Relaxed structures from a DFT study of an adlayer of CH3O on Si-terminated CoSi2(111)

They can include metastable forms and reference structures, such as a clean host or a free molecule. Learned potentials proposed many of the starting structures, and made any amorphous part.

A slab (C14Co36H42O14Si72), relaxed in rev-vdW-DF2 with the first 54 atoms held:
178
Lattice="11.3475 0 0 -5.6737 9.8272 0 0 0 27.5" pbc="T T F"
Si 0 2.184 6
Si 3.783 2.184 6
Si 7.565 2.184 6
Si -1.891 5.46 6
Si 1.891 5.46 6
Si 5.674 5.46 6
Si -3.782 8.735 6
Si 0 8.735 6
Si 3.783 8.735 6
Co 1.891 1.092 6.772
Co 5.674 1.092 6.772
Co 9.456 1.092 6.772
Co 0 4.368 6.772
Co 3.783 4.368 6.772
Co 7.565 4.368 6.772
Co -1.891 7.643 6.772
Co 1.891 7.643 6.772
Co 5.674 7.643 6.772
Si 0 0 7.544
Si 3.783 0 7.544
Si 7.565 0 7.544
Si -1.891 3.276 7.544
Si 1.891 3.276 7.544
Si 5.674 3.276 7.544
Si -3.783 6.552 7.544
Si 0 6.552 7.544
Si 3.783 6.552 7.544
Si 1.891 1.092 9.088
Si 5.674 1.092 9.088
Si 9.456 1.092 9.088
Si 0 4.368 9.088
Si 3.783 4.368 9.088
Si 7.565 4.368 9.088
Si -1.891 7.643 9.088
Si 1.891 7.643 9.088
Si 5.674 7.643 9.088
Co 0 0 9.861
Co 3.783 0 9.861
Co 7.565 0 9.861
Co -1.891 3.276 9.861
Co 1.891 3.276 9.861
Co 5.674 3.276 9.861
Co -3.783 6.552 9.861
Co 0 6.552 9.861
Co 3.783 6.552 9.861
Si 0 2.184 10.633
Si 3.783 2.184 10.633
Si 7.565 2.184 10.633
Si -1.891 5.46 10.633
Si 1.891 5.46 10.633
Si 5.674 5.46 10.633
Si -3.782 8.735 10.633
Si 0 8.735 10.633
Si 3.783 8.735 10.633
Si 1.942 3.244 12.192
Si -1.83 3.265 12.183
Si 5.679 3.278 12.174
Si 0.034 6.513 12.172
Si 3.797 6.548 12.192
Si -3.764 6.577 12.19
Si -5.648 9.826 12.202
Si -1.911 9.823 12.172
Si 1.93 9.787 12.159
Co 7.622 2.167 12.891
Co 1.914 5.438 12.942
Co -1.866 5.463 12.914
Co 5.689 5.468 12.93
Co 0.002 8.688 12.888
Co 0.048 2.181 12.987
Co 3.794 8.727 12.958
Co -3.778 8.758 13.035
Co 3.813 2.168 13.099
Si 5.745 1.042 13.481
Si 7.575 4.354 13.631
Si 9.492 1.083 13.723
Si -1.89 7.64 13.727
Si 1.885 7.64 13.728
Si 0.019 4.372 13.753
Si 3.799 4.41 13.78
Si 5.659 7.653 13.753
Si 1.896 1.093 13.856
Si 7.518 2.181 15.174
Si 5.675 5.442 15.214
Si -1.869 5.507 15.162
Si 1.837 5.454 15.24
Si -0.101 8.768 15.19
Si 0.056 2.207 15.304
Si 3.716 8.717 15.288
Si 3.578 2.394 15.396
Si -3.781 8.822 15.358
Co 5.507 1.171 15.667
Co 7.568 4.312 15.887
Co 9.405 1.035 16.012
Co 5.592 7.618 16.031
Co 1.793 7.68 15.997
Co -0.032 4.428 16.139
Co 3.832 4.553 16.103
Co -1.888 7.569 16.059
Co 1.871 1.093 16.238
Si -1.879 3.273 16.415
Si 7.35 0.111 16.566
Si -3.717 6.472 16.669
Si 5.704 3.194 16.774
Si 5.562 9.765 16.833
Si 3.668 6.746 16.855
Si 3.977 0.48 17.148
Si -0.518 6.238 17.379
O 7.641 5.088 17.731
O 0.911 7.096 17.718
O 9.238 2.296 17.802
O 2.751 4.528 17.818
O 6.56 7.269 17.752
O -1.716 8.689 17.754
Si 1.16 3.901 17.915
O 7.006 0.277 18.19
O 1.536 2.244 18.174
O 6.105 2.954 18.413
H -3.659 8.993 18.428
O 3.684 7.074 18.52
O 5.535 9.673 18.519
H 3.856 3.019 18.648
O 4.155 1.135 18.7
H -1.994 4.594 18.733
C 3.607 4.058 18.846
H 4.489 4.687 18.807
H -2.867 7.449 18.848
C -2.732 8.514 18.753
H -0.516 1.665 18.885
H 7.967 3.52 18.949
C 8.284 4.548 18.861
H 5.793 5.764 18.921
O -1.164 6.359 18.924
H 8.883 0.175 19.046
C -1.287 2.411 18.958
H -0.832 3.398 19.025
C 6.229 6.757 19.021
C 1.017 7.655 19.02
H 1.967 8.155 19.06
H 0.206 8.357 19.192
C 7.857 0.47 19.284
H 1.894 0.689 19.468
C 1.723 1.758 19.51
O 0.868 4.484 19.498
H 5.533 7.424 19.486
H 7.839 1.524 19.568
H 7.124 6.697 19.654
H 0.992 6.844 19.745
H -2.421 8.9 19.726
C 5.964 3.314 19.765
H 3.145 4.158 19.833
H 8.008 5.109 19.76
C 3.432 6.641 19.839
C 4.73 0.675 19.894
H 9.454 2.269 19.864
H 2.588 5.954 19.884
H -0.793 9.42 19.925
C 5.333 9.476 19.892
H 2.58 2.224 19.998
H 6.083 4.388 19.953
H 5.708 1.121 20.057
H 0.833 1.954 20.114
H 4.51 8.781 20.081
H 5.001 3.007 20.189
H 1.829 9.712 20.153
H 4.309 6.149 20.288
C -1.286 6.285 20.307
H 10.746 0.59 20.402
H 6.745 2.813 20.361
H -5.097 9.093 20.372
H 3.188 7.511 20.471
H -2.227 6.769 20.628
H 4.071 0.95 20.745
H -1.314 5.244 20.663
H -0.467 6.806 20.831
C 0.947 4.248 20.883
H 0.083 3.659 21.247
H 1.864 3.717 21.188
H 0.936 5.215 21.413

A slab (C14Co36H42O14Si72), relaxed in rev-vdW-DF2 with the first 54 atoms held:
178
Lattice="11.3475 0 0 -5.6737 9.8272 0 0 0 27.5" pbc="T T F"
Si 0 2.184 6
Si 3.783 2.184 6
Si 7.565 2.184 6
Si -1.891 5.46 6
Si 1.891 5.46 6
Si 5.674 5.46 6
Si -3.782 8.735 6
Si 0 8.735 6
Si 3.783 8.735 6
Co 1.891 1.092 6.772
Co 5.674 1.092 6.772
Co 9.456 1.092 6.772
Co 0 4.368 6.772
Co 3.783 4.368 6.772
Co 7.565 4.368 6.772
Co -1.891 7.643 6.772
Co 1.891 7.643 6.772
Co 5.674 7.643 6.772
Si 0 0 7.544
Si 3.783 0 7.544
Si 7.565 0 7.544
Si -1.891 3.276 7.544
Si 1.891 3.276 7.544
Si 5.674 3.276 7.544
Si -3.783 6.552 7.544
Si 0 6.552 7.544
Si 3.783 6.552 7.544
Si 1.891 1.092 9.088
Si 5.674 1.092 9.088
Si 9.456 1.092 9.088
Si 0 4.368 9.088
Si 3.783 4.368 9.088
Si 7.565 4.368 9.088
Si -1.891 7.643 9.088
Si 1.891 7.643 9.088
Si 5.674 7.643 9.088
Co 0 0 9.861
Co 3.783 0 9.861
Co 7.565 0 9.861
Co -1.891 3.276 9.861
Co 1.891 3.276 9.861
Co 5.674 3.276 9.861
Co -3.783 6.552 9.861
Co 0 6.552 9.861
Co 3.783 6.552 9.861
Si 0 2.184 10.633
Si 3.783 2.184 10.633
Si 7.565 2.184 10.633
Si -1.891 5.46 10.633
Si 1.891 5.46 10.633
Si 5.674 5.46 10.633
Si -3.782 8.735 10.633
Si 0 8.735 10.633
Si 3.783 8.735 10.633
Si -1.837 3.265 12.166
Si 1.911 3.276 12.174
Si 5.673 3.286 12.174
Si 0.049 6.519 12.18
Si 3.814 6.546 12.188
Si -3.736 6.56 12.188
Si -5.643 9.811 12.194
Si -1.909 9.825 12.172
Si 1.898 9.796 12.157
Co 7.586 2.184 12.897
Co -1.832 5.435 12.942
Co 5.712 5.477 12.941
Co -0.016 8.705 12.905
Co 0.055 2.184 13.006
Co 3.762 2.193 12.982
Co 1.939 5.447 12.973
Co -3.764 8.741 13.022
Co 3.765 8.719 12.979
Si 5.684 1.087 13.559
Si 9.477 1.097 13.566
Si 7.59 4.358 13.659
Si -1.893 7.603 13.748
Si 1.863 7.633 13.74
Si 5.671 7.657 13.737
Si 1.914 1.073 13.845
Si 0.05 4.365 13.786
Si 3.843 4.389 13.775
Si 7.568 2.159 15.181
Si -1.83 5.406 15.214
Si 5.74 5.445 15.229
Si -0.129 8.739 15.182
Si 0.149 2.252 15.342
Si 3.718 2.298 15.289
Si 1.973 5.381 15.273
Si 3.695 8.649 15.293
Si -3.697 8.783 15.341
Co 5.586 1.038 15.784
Co 9.521 1.051 15.769
Co 7.61 4.308 15.913
Co 1.638 7.582 16.029
Co 5.607 7.647 16.012
Co 3.955 4.444 16.116
Co -1.81 7.454 16.087
Co 1.981 1.064 16.23
Co 0.116 4.473 16.2
Si 7.525 0.05 16.468
Si -1.8 3.219 16.567
Si 5.803 3.072 16.685
Si -3.701 6.46 16.725
Si 3.657 6.661 16.736
Si 11.307 0.009 16.831
Si 4.01 0.386 17.27
Si -0.475 6.105 17.567
O 6.619 7.453 17.713
O -1.746 8.549 17.762
Si 1.393 3.903 17.936
O 3.063 4.349 17.93
O 7.839 5.24 17.899
O 1.579 2.206 18.037
O 0.75 7.197 17.997
O 7.521 0.419 18.075
O 9.153 2.784 18.132
O 6.311 3.082 18.251
O 3.374 7.082 18.342
O 11.143 0.025 18.519
H 5.643 6.011 18.8
H -3.493 8.853 18.841
H 0.446 9.096 18.753
O 4.259 0.961 18.869
H 4.131 2.899 18.936
C 5.98 7.043 18.898
H -2.779 7.227 18.911
C -2.562 8.286 18.903
H -0.507 2.102 19.044
C 3.879 3.952 19.042
H 4.799 4.533 19.001
H 5.123 7.676 19.011
H 3.178 8.978 18.962
C 8.381 0.116 19.137
O -1.172 5.837 19.061
C 0.529 8.075 19.108
H 9.137 0.883 19.207
C -1.3 2.826 19.219
H 1.955 0.642 19.281
H -0.88 3.82 19.337
C 7.738 5.009 19.298
H 6.241 1.416 19.438
C 1.778 1.705 19.355
C 6.509 2.462 19.479
H 8.405 4.202 19.565
O 1.145 4.346 19.565
H 6.725 4.75 19.599
H -0.383 7.816 19.626
C 3.205 6.669 19.674
H 2.625 2.183 19.831
H 7.562 2.532 19.765
H 2.325 6.028 19.769
H 6.65 7.154 19.76
H 1.354 7.981 19.812
H -2.021 8.52 19.818
H -3.313 5.892 19.865
C 5.431 9.63 19.909
H 0.9 1.887 19.972
H 3.369 4.153 19.984
H 7.806 0.099 20.081
H 9.505 2.551 20.143
H 4.087 6.145 20.07
H 4.655 8.912 20.198
C 4.302 0.736 20.259
H 5.913 2.977 20.26
H 3.076 7.564 20.306
H -4.956 9.251 20.294
H 10.873 0.735 20.445
C -1.01 5.95 20.448
H 5.13 0.065 20.544
H 3.366 0.317 20.663
H 0.016 6.188 20.745
H 4.466 1.695 20.78
C 1.245 4.055 20.937
H -1.306 5.003 20.93
H -1.674 6.737 20.856
H 2.079 3.382 21.191
H 0.318 3.591 21.319
H 1.406 4.992 21.499

A slab (C14Co36H42O14Si72), relaxed in rev-vdW-DF2 with the first 54 atoms held:
178
Lattice="11.3475 0 0 -5.6737 9.8272 0 0 0 27.5" pbc="T T F"
Si 0 2.184 6
Si 3.783 2.184 6
Si 7.565 2.184 6
Si -1.891 5.46 6
Si 1.891 5.46 6
Si 5.674 5.46 6
Si -3.782 8.735 6
Si 0 8.735 6
Si 3.783 8.735 6
Co 1.891 1.092 6.772
Co 5.674 1.092 6.772
Co 9.456 1.092 6.772
Co 0 4.368 6.772
Co 3.783 4.368 6.772
Co 7.565 4.368 6.772
Co -1.891 7.643 6.772
Co 1.891 7.643 6.772
Co 5.674 7.643 6.772
Si 0 0 7.544
Si 3.783 0 7.544
Si 7.565 0 7.544
Si -1.891 3.276 7.544
Si 1.891 3.276 7.544
Si 5.674 3.276 7.544
Si -3.783 6.552 7.544
Si 0 6.552 7.544
Si 3.783 6.552 7.544
Si 1.891 1.092 9.088
Si 5.674 1.092 9.088
Si 9.456 1.092 9.088
Si 0 4.368 9.088
Si 3.783 4.368 9.088
Si 7.565 4.368 9.088
Si -1.891 7.643 9.088
Si 1.891 7.643 9.088
Si 5.674 7.643 9.088
Co 0 0 9.861
Co 3.783 0 9.861
Co 7.565 0 9.861
Co -1.891 3.276 9.861
Co 1.891 3.276 9.861
Co 5.674 3.276 9.861
Co -3.783 6.552 9.861
Co 0 6.552 9.861
Co 3.783 6.552 9.861
Si 0 2.184 10.633
Si 3.783 2.184 10.633
Si 7.565 2.184 10.633
Si -1.891 5.46 10.633
Si 1.891 5.46 10.633
Si 5.674 5.46 10.633
Si -3.782 8.735 10.633
Si 0 8.735 10.633
Si 3.783 8.735 10.633
Si 1.942 3.244 12.192
Si -1.83 3.265 12.183
Si 5.68 3.278 12.174
Si 0.035 6.513 12.172
Si 3.798 6.549 12.191
Si -3.763 6.577 12.19
Si -5.647 9.826 12.203
Si -1.911 9.823 12.172
Si 1.931 9.787 12.159
Co 7.622 2.167 12.891
Co 1.915 5.438 12.942
Co -1.865 5.463 12.915
Co 5.689 5.468 12.93
Co 0.003 8.688 12.887
Co 0.048 2.181 12.987
Co 3.794 8.727 12.958
Co -3.777 8.758 13.035
Co 3.813 2.168 13.098
Si 5.745 1.042 13.481
Si 7.576 4.354 13.631
Si 9.493 1.083 13.723
Si -1.889 7.64 13.727
Si 1.886 7.64 13.728
Si 0.02 4.372 13.753
Si 3.799 4.41 13.779
Si 5.659 7.654 13.753
Si 1.897 1.093 13.856
Si 7.52 2.182 15.175
Si 5.675 5.442 15.213
Si -1.867 5.507 15.162
Si 1.839 5.453 15.24
Si -0.1 8.768 15.19
Si 0.057 2.208 15.304
Si 3.717 8.717 15.289
Si 3.579 2.393 15.395
Si -3.779 8.822 15.358
Co 5.51 1.17 15.668
Co 7.569 4.312 15.888
Co 9.407 1.036 16.012
Co 5.594 7.618 16.032
Co 1.794 7.679 15.998
Co -0.03 4.429 16.139
Co 3.834 4.552 16.103
Co -1.885 7.568 16.059
Co 1.872 1.092 16.239
Si -1.877 3.274 16.415
Si 7.353 0.11 16.566
Si -3.717 6.474 16.667
Si 5.707 3.193 16.775
Si 5.563 9.764 16.834
Si 3.669 6.746 16.855
Si 3.977 0.479 17.147
Si -0.515 6.237 17.381
O 7.635 5.089 17.73
O 0.912 7.098 17.72
O 9.239 2.297 17.803
O 2.753 4.526 17.817
O 6.563 7.274 17.754
O -1.714 8.688 17.755
Si 1.162 3.901 17.913
O 7.007 0.274 18.19
O 1.536 2.244 18.175
O 6.107 2.951 18.415
H -3.655 8.994 18.431
O 3.686 7.074 18.519
O 5.533 9.676 18.52
H 3.859 3.019 18.648
O 4.155 1.136 18.699
H -1.995 4.598 18.726
C 3.609 4.058 18.845
H 4.49 4.688 18.806
H -2.865 7.449 18.849
C -2.728 8.514 18.755
H -0.515 1.669 18.887
H 7.969 3.522 18.948
C 8.283 4.55 18.858
H 5.794 5.769 18.921
O -1.161 6.359 18.926
H 8.883 0.18 19.048
C -1.288 2.413 18.961
H -0.835 3.401 19.028
C 6.23 6.761 19.021
C 1.019 7.654 19.023
H 1.968 8.155 19.063
H 0.207 8.354 19.198
C 7.856 0.472 19.285
H 1.895 0.69 19.469
C 1.724 1.758 19.511
O 0.871 4.483 19.497
H 5.533 7.428 19.485
H 7.834 1.527 19.566
H 7.124 6.702 19.656
H 0.994 6.842 19.747
H -2.415 8.899 19.728
C 5.967 3.318 19.765
H 3.147 4.158 19.832
H 8.011 5.112 19.758
C 3.434 6.641 19.838
C 4.732 0.678 19.893
H 9.453 2.268 19.866
H 6.086 4.393 19.95
H 2.591 5.953 19.884
H -0.788 9.423 19.924
C 5.334 9.478 19.893
H 2.582 2.225 19.997
H 5.708 1.127 20.056
H 0.835 1.955 20.116
H 4.511 8.782 20.084
H 5.005 3.012 20.192
H 1.829 9.714 20.154
H 4.312 6.15 20.287
C -1.285 6.283 20.309
H 10.748 0.592 20.404
H 6.748 2.818 20.363
H -5.096 9.095 20.372
H 3.19 7.511 20.471
H -2.226 6.767 20.63
H 4.071 0.95 20.744
H -1.315 5.242 20.662
H -0.467 6.803 20.834
C 0.949 4.248 20.882
H 0.086 3.66 21.246
H 1.866 3.717 21.187
H 0.939 5.216 21.412

A slab (C14Co36H42O14Si72), relaxed in rev-vdW-DF2 with the first 54 atoms held:
178
Lattice="11.3475 0 0 -5.6737 9.8272 0 0 0 27.5" pbc="T T F"
Si 0 2.184 6
Si 3.783 2.184 6
Si 7.565 2.184 6
Si -1.891 5.46 6
Si 1.891 5.46 6
Si 5.674 5.46 6
Si -3.782 8.735 6
Si 0 8.735 6
Si 3.783 8.735 6
Co 1.891 1.092 6.772
Co 5.674 1.092 6.772
Co 9.456 1.092 6.772
Co 0 4.368 6.772
Co 3.783 4.368 6.772
Co 7.565 4.368 6.772
Co -1.891 7.643 6.772
Co 1.891 7.643 6.772
Co 5.674 7.643 6.772
Si 0 0 7.544
Si 3.783 0 7.544
Si 7.565 0 7.544
Si -1.891 3.276 7.544
Si 1.891 3.276 7.544
Si 5.674 3.276 7.544
Si -3.783 6.552 7.544
Si 0 6.552 7.544
Si 3.783 6.552 7.544
Si 1.891 1.092 9.088
Si 5.674 1.092 9.088
Si 9.456 1.092 9.088
Si 0 4.368 9.088
Si 3.783 4.368 9.088
Si 7.565 4.368 9.088
Si -1.891 7.643 9.088
Si 1.891 7.643 9.088
Si 5.674 7.643 9.088
Co 0 0 9.861
Co 3.783 0 9.861
Co 7.565 0 9.861
Co -1.891 3.276 9.861
Co 1.891 3.276 9.861
Co 5.674 3.276 9.861
Co -3.783 6.552 9.861
Co 0 6.552 9.861
Co 3.783 6.552 9.861
Si 0 2.184 10.633
Si 3.783 2.184 10.633
Si 7.565 2.184 10.633
Si -1.891 5.46 10.633
Si 1.891 5.46 10.633
Si 5.674 5.46 10.633
Si -3.782 8.735 10.633
Si 0 8.735 10.633
Si 3.783 8.735 10.633
Si 1.85 9.775 12.146
Si 3.769 0.02 12.187
Si -1.842 3.285 12.171
Si 1.887 3.252 12.204
Si 5.657 3.301 12.182
Si 0.032 6.516 12.182
Si 3.813 6.523 12.18
Si -3.738 6.581 12.199
Si -5.609 9.825 12.176
Co 7.534 2.174 12.873
Co 1.923 5.455 12.949
Co 5.713 5.483 12.935
Co -0.054 8.695 12.899
Co 3.794 8.71 12.894
Co 3.793 2.199 12.988
Co -1.849 5.438 12.96
Co 0.018 2.156 13.143
Co -3.767 8.783 13.057
Si 9.402 1.065 13.382
Si 5.678 1.062 13.681
Si 3.819 4.389 13.748
Si 7.572 4.355 13.665
Si 5.682 7.648 13.721
Si 1.885 7.664 13.691
Si 0.055 4.399 13.809
Si -1.919 7.603 13.79
Si 1.99 1.112 13.89
Si 7.727 2.192 15.161
Si 5.727 5.448 15.232
Si -0.138 8.655 15.173
Si 3.856 8.77 15.201
Si 4.007 2.167 15.33
Si -1.806 5.447 15.266
Si 1.919 5.583 15.258
Si 0.4 2.352 15.443
Si -3.644 8.882 15.396
Co 9.8 1.197 15.498
Co 7.627 4.29 15.925
Co 1.901 7.931 15.938
Co 5.995 0.877 15.954
Co 3.895 4.43 16.023
Co 5.675 7.688 16
Co -1.885 7.504 16.128
Co 0.154 4.481 16.199
Co 2.198 1.168 16.313
Si -1.719 3.214 16.526
Si 0.034 0.102 16.709
Si 8.056 0.285 16.721
Si 7.566 6.509 16.745
Si 3.724 6.733 16.691
Si 5.942 3.009 16.845
Si 4.27 0.424 17.349
Si -0.32 6.28 17.407
O 1.02 7.306 17.638
O 2.935 4.488 17.768
O 7.46 5.141 17.791
O 6.536 7.422 17.817
O -1.655 8.599 17.807
Si 1.345 3.89 17.968
O 9.291 2.821 18.104
O 1.769 2.231 18.182
O 8.569 0.355 18.306
O 3.682 7.041 18.332
O 0.047 0.185 18.368
O 6.308 2.896 18.493
H 0.512 9.117 18.451
H 4.05 3.006 18.611
H 4.733 4.67 18.643
H -3.544 8.873 18.61
C 1.053 8.21 18.726
C 3.837 4.063 18.768
H -2.127 5.07 18.82
H -2.746 7.3 18.899
C -2.603 8.374 18.851
H 2.092 8.447 18.871
O 4.486 0.968 18.971
H -0.335 2.263 19.029
C 8.175 4.918 19
O -0.788 6.299 19.01
C 6.149 7.032 19.121
C -1.164 2.957 19.167
H -0.782 3.973 19.247
H 5.896 5.971 19.16
H 6.833 0.91 19.277
H 8.009 3.902 19.315
H 2.086 0.637 19.438
H 5.302 7.61 19.424
C 7.892 0.751 19.472
C 1.929 1.707 19.506
O 1.208 4.434 19.574
H 2.321 6.16 19.625
C 3.269 6.703 19.635
H 0.633 7.773 19.628
H 4.337 9.043 19.564
C 5.172 9.739 19.632
H 8.307 1.689 19.843
C 6.053 3.233 19.829
H 3.427 4.219 19.769
H 7.837 5.609 19.78
H 6.969 7.241 19.826
H -2.224 8.697 19.817
H 2.787 2.163 20.004
H 6.082 4.314 20.027
H 10.464 0.825 20.102
H 1.032 1.886 20.107
H 9.676 2.726 20.12
H 5.085 2.857 20.172
H 4.029 6.098 20.152
H 3.152 7.625 20.231
C 4.721 0.476 20.272
H -5.388 9.336 20.292
H -0.545 9.285 20.285
H 2.347 9.816 20.265
C -0.876 6.259 20.395
H 6.825 2.778 20.47
H 5.448 1.11 20.798
H -1.145 5.25 20.753
H -1.657 6.953 20.753
H 3.79 0.488 20.874
C 1.309 4.184 20.95
H 0.072 6.543 20.881
H 2.186 3.574 21.221
H 0.409 3.673 21.342
H 1.407 5.144 21.484

A slab (C15Co36H45O15Si72), relaxed in rev-vdW-DF2 with the first 54 atoms held:
183
Lattice="11.3475 0 0 -5.6737 9.8272 0 0 0 27.5" pbc="T T F"
Si 0 2.184 6
Si 3.783 2.184 6
Si 7.565 2.184 6
Si -1.891 5.46 6
Si 1.891 5.46 6
Si 5.674 5.46 6
Si -3.782 8.735 6
Si 0 8.735 6
Si 3.783 8.735 6
Co 1.891 1.092 6.772
Co 5.674 1.092 6.772
Co 9.456 1.092 6.772
Co 0 4.368 6.772
Co 3.783 4.368 6.772
Co 7.565 4.368 6.772
Co -1.891 7.643 6.772
Co 1.891 7.643 6.772
Co 5.674 7.643 6.772
Si 0 0 7.544
Si 3.783 0 7.544
Si 7.565 0 7.544
Si -1.891 3.276 7.544
Si 1.891 3.276 7.544
Si 5.674 3.276 7.544
Si -3.783 6.552 7.544
Si 0 6.552 7.544
Si 3.783 6.552 7.544
Si 1.891 1.092 9.088
Si 5.674 1.092 9.088
Si 9.456 1.092 9.088
Si 0 4.368 9.088
Si 3.783 4.368 9.088
Si 7.565 4.368 9.088
Si -1.891 7.643 9.088
Si 1.891 7.643 9.088
Si 5.674 7.643 9.088
Co 0 0 9.861
Co 3.783 0 9.861
Co 7.565 0 9.861
Co -1.891 3.276 9.861
Co 1.891 3.276 9.861
Co 5.674 3.276 9.861
Co -3.783 6.552 9.861
Co 0 6.552 9.861
Co 3.783 6.552 9.861
Si 0 2.184 10.633
Si 3.783 2.184 10.633
Si 7.565 2.184 10.633
Si -1.891 5.46 10.633
Si 1.891 5.46 10.633
Si 5.674 5.46 10.633
Si -3.782 8.735 10.633
Si 0 8.735 10.633
Si 3.783 8.735 10.633
Si 0.043 0.023 12.176
Si 3.823 0.006 12.16
Si 5.695 3.249 12.184
Si 1.909 3.262 12.189
Si 9.446 3.271 12.168
Si -0.005 6.515 12.176
Si 3.83 6.52 12.195
Si -3.763 6.57 12.184
Si 1.905 9.8 12.173
Co -0.027 2.207 12.939
Co -0.007 8.695 12.923
Co 3.84 8.749 12.917
Co -3.731 8.807 12.945
Co 3.808 2.17 12.963
Co 7.567 2.152 12.952
Co -1.92 5.44 12.977
Co 1.9 5.439 12.956
Co 5.74 5.41 12.998
Si 1.939 7.654 13.646
Si 5.687 1.049 13.734
Si -0.005 4.385 13.746
Si 3.799 4.351 13.727
Si 5.726 7.643 13.654
Si 9.464 1.096 13.755
Si 1.86 1.195 13.78
Si 7.608 4.274 13.839
Si -1.913 7.612 13.768
Si -0.108 2.241 15.249
Si 3.905 2.174 15.246
Si 1.839 5.469 15.23
Si -0.031 8.579 15.173
Si 3.89 8.831 15.206
Si -3.743 8.926 15.192
Si 7.581 2.041 15.265
Si 5.861 5.326 15.32
Si -1.942 5.4 15.28
Co 5.923 7.549 15.886
Co 2.005 7.695 15.886
Co 5.708 0.928 16.023
Co 3.837 4.28 16.038
Co 1.804 1.372 16.113
Co -0.029 4.43 16.064
Co -2.01 7.532 16.123
Co 9.416 1.027 16.163
Co 7.72 4.109 16.327
Si 3.928 6.583 16.256
Si -1.86 9.822 16.642
Si 5.738 3.129 16.858
Si 1.823 3.576 17.008
Si 7.581 6.277 16.963
Si -0.04 0.613 17.284
Si -0.369 6.326 17.307
O 3.697 5.583 17.625
O 1.028 7.332 17.569
O 5.972 8.751 17.569
O 2.684 0.714 17.738
O -1.564 8.552 17.813
O 6.684 0.432 17.883
H 4.007 8.281 17.916
Si 8.356 0.616 18.093
C 4.984 8.16 18.394
O 5.456 2.833 18.505
O -1.289 3.717 18.482
Si 8.4 3.726 18.473
H 5.245 7.123 18.479
H 3.611 2.288 18.646
O 7.137 6.414 18.572
O 1.867 3.93 18.687
H 5.445 5.314 18.702
H 2.748 7.319 18.663
H -3.394 8.748 18.739
C 4.359 5.322 18.835
C 1.73 6.979 18.765
O -0.052 1.065 18.945
C 2.919 1.486 18.892
H 1.708 5.899 18.901
O -0.821 6.214 18.934
H 5.007 0.618 19.03
C -2.386 8.406 18.958
C 5.971 0.13 19.083
H 4.04 4.343 19.132
H 1.956 1.873 19.184
O 8.291 2.032 19.214
H -2.389 7.359 19.189
H 0.171 8.881 19.156
H 4.948 8.615 19.38
O 2.891 9.4 19.398
H 0.189 4.452 19.619
H 4.05 6.048 19.606
H 1.281 7.492 19.608
H 3.313 0.87 19.709
C -0.644 3.787 19.738
H -1.952 8.959 19.805
C 5.571 2.908 19.893
O 7.927 4.436 19.945
C 6.964 6.838 19.886
H 6.495 0.504 19.968
H -0.298 2.794 20.018
H 6.73 7.902 19.954
H -4.318 9.737 19.997
C 0.469 0.534 20.144
C 2.184 3.855 20.059
H 6.492 2.446 20.238
H 3.142 3.37 20.27
H 5.555 3.942 20.264
H 6.126 6.287 20.344
C -0.651 6.576 20.28
H 4.738 2.359 20.367
H -0.497 7.655 20.435
H 9.63 1.171 20.537
H -1.286 4.2 20.52
H 2.233 4.873 20.485
H -3.493 6.654 20.494
C 8.758 1.81 20.569
H 1.423 3.301 20.625
H 3.197 7.763 20.612
H 0.201 6.049 20.741
C 2.867 8.817 20.661
H 5.394 9.754 20.681
H 0.755 1.355 20.827
H -1.555 6.295 20.845
H 9.046 2.745 21.018
H 1.853 8.828 21.106
H 7.958 1.349 21.164
C 7.757 4.395 21.338
H 3.54 9.323 21.374
H 7.273 3.476 21.703
H 7.119 5.229 21.668
H 8.721 4.5 21.874
